Relaxed structures: In0.4375Ga0.5625As/In0.6875Al0.125Ga0.1875As on In0.75Al0.25As(001)

Each layer is strained to the substrate's lattice, and an alloy is one quasirandom cell.

Bulk In0.4375Ga0.5625As, strained in its (001) plane (16 As, 9 Ga and 7 In atoms), relaxed in r2SCAN+rVV10:
32
Lattice="8.4584 0 0 0 8.4584 0 0 0 11.397" pbc="T T T"
Ga 4.266 4.261 0.775
In 8.422 4.267 0.757
Ga 4.267 8.421 0.785
In 8.424 8.419 0.76
As 2.217 4.335 2.135
As 6.238 4.229 2.246
As 2.206 8.35 2.163
As 6.255 0.001 2.273
In 2.164 2.129 3.587
Ga 6.289 2.133 3.604
Ga 2.169 6.325 3.574
Ga 6.294 6.327 3.589
As 0.002 6.256 4.852
As 8.351 2.209 4.959
As 4.231 6.343 4.986
As 4.333 2.112 5.093
Ga 8.419 4.268 6.338
Ga 4.258 4.262 6.363
Ga 4.265 8.423 6.372
In 8.422 8.427 6.358
As 2.119 4.23 7.637
As 2.222 0.003 7.722
As 6.328 4.335 7.752
As 6.235 8.355 7.837
In 2.179 2.138 9.235
In 6.288 2.135 9.241
In 2.171 6.324 9.228
Ga 6.288 6.326 9.232
As 8.353 6.344 10.564
As 0.006 2.113 10.682
As 4.338 6.329 10.769
As 4.233 2.122 10.886

Bulk In0.6875Al0.125Ga0.1875As, strained in its (001) plane (2 Al, 16 As, 3 Ga and 11 In atoms), relaxed in r2SCAN+rVV10:
32
Lattice="8.4584 0 0 0 8.4584 0 0 0 11.82" pbc="T T T"
In 4.264 4.261 0.741
In 8.412 4.27 0.731
Ga 4.267 8.419 0.745
In 8.421 8.424 0.733
As 2.222 8.441 2.127
As 2.118 4.234 2.214
As 6.235 8.357 2.244
As 6.328 4.33 2.334
In 2.186 2.087 3.721
In 6.292 2.093 3.72
In 2.173 6.361 3.719
Al 6.289 6.363 3.721
As 8.359 6.358 5.051
As 0 2.108 5.169
As 4.33 6.341 5.257
As 4.254 2.114 5.374
In 8.424 8.422 6.644
Al 4.26 4.263 6.663
In 8.42 4.272 6.65
Ga 4.266 8.421 6.656
As 2.219 4.24 8.038
As 2.212 8.446 8.012
As 6.248 8.366 8.126
As 6.229 4.332 8.152
In 2.174 2.097 9.577
In 6.294 2.103 9.58
In 2.159 6.36 9.577
Ga 6.283 6.367 9.577
As 8.352 6.349 10.938
As 8.454 2.117 11.052
As 4.322 6.439 11.081
As 4.245 2.013 11.196

A superlattice of the two layers (3 Al, 48 As, 18 Ga and 27 In atoms), relaxed in r2SCAN:
96
Lattice="8.4584 0 0 0 8.4584 0 0 0 34.8256" pbc="T T T"
Ga 4.264 4.263 0.744
In 8.424 4.269 0.716
Ga 4.266 8.424 0.795
In 8.425 8.423 0.771
As 2.215 4.334 2.109
As 6.242 4.229 2.216
As 2.206 8.352 2.167
As 6.255 0.003 2.274
In 2.162 2.134 3.575
Ga 6.289 2.139 3.593
Ga 2.171 6.319 3.56
Ga 6.295 6.322 3.575
As 0.003 6.254 4.841
As 8.352 2.21 4.948
As 4.232 6.339 4.973
As 4.332 2.115 5.08
Ga 8.421 4.268 6.324
In 8.424 8.426 6.349
Ga 4.258 4.262 6.352
Ga 4.267 8.421 6.36
As 2.119 4.23 7.622
As 2.224 0.003 7.716
As 6.329 4.334 7.735
As 6.236 8.354 7.83
In 2.182 2.145 9.223
In 6.29 2.141 9.229
In 2.172 6.317 9.216
Ga 6.288 6.317 9.22
As 8.353 6.329 10.552
As 0.008 2.127 10.67
As 4.337 6.317 10.755
As 4.235 2.135 10.873
Ga 4.268 8.421 12.142
In 8.424 8.419 12.117
Ga 4.267 4.262 12.187
In 8.422 4.267 12.168
As 2.207 8.352 13.504
As 2.219 4.334 13.563
As 6.254 8.457 13.613
As 6.238 4.227 13.672
In 2.162 2.092 14.974
Ga 6.285 2.089 14.989
Ga 2.171 6.367 14.955
Ga 6.294 6.365 14.975
As 0.005 6.352 16.227
As 8.348 2.11 16.335
As 4.229 6.439 16.368
As 4.332 2.012 16.476
In 8.413 4.267 17.84
In 8.421 8.423 17.845
In 4.26 4.259 17.851
Ga 4.264 8.419 17.858
As 2.22 0.006 19.237
As 2.116 4.214 19.324
As 6.327 4.343 19.441
As 6.235 8.34 19.352
In 2.185 2.089 20.849
In 6.291 2.092 20.815
In 2.173 6.361 20.81
Al 6.289 6.36 20.839
As 8.366 6.359 22.157
As 8.449 2.107 22.278
As 4.323 6.34 22.362
As 4.262 2.114 22.483
Al 4.259 4.263 23.77
In 8.419 4.273 23.755
Ga 4.265 8.421 23.764
In 8.424 8.422 23.752
As 2.218 4.239 25.143
As 2.211 8.447 25.121
As 6.248 8.367 25.235
As 6.23 4.332 25.256
In 2.174 2.099 26.685
In 6.295 2.106 26.688
In 2.159 6.358 26.684
Ga 6.284 6.366 26.683
As 8.351 6.346 28.046
As 8.455 2.12 28.161
As 4.323 6.435 28.188
As 4.245 2.018 28.303
In 4.263 4.262 29.676
In 8.41 4.27 29.666
Ga 4.266 8.42 29.667
In 8.419 8.425 29.657
As 2.221 8.433 31.046
As 2.116 4.243 31.15
As 6.233 8.364 31.168
As 6.326 4.323 31.274
In 2.184 2.081 32.631
Al 6.292 6.369 32.641
In 6.29 2.086 32.667
In 2.176 6.368 32.662
As 8.349 6.375 33.979
As 0.017 2.091 34.094
As 4.348 6.358 34.187
As 4.227 2.101 34.299
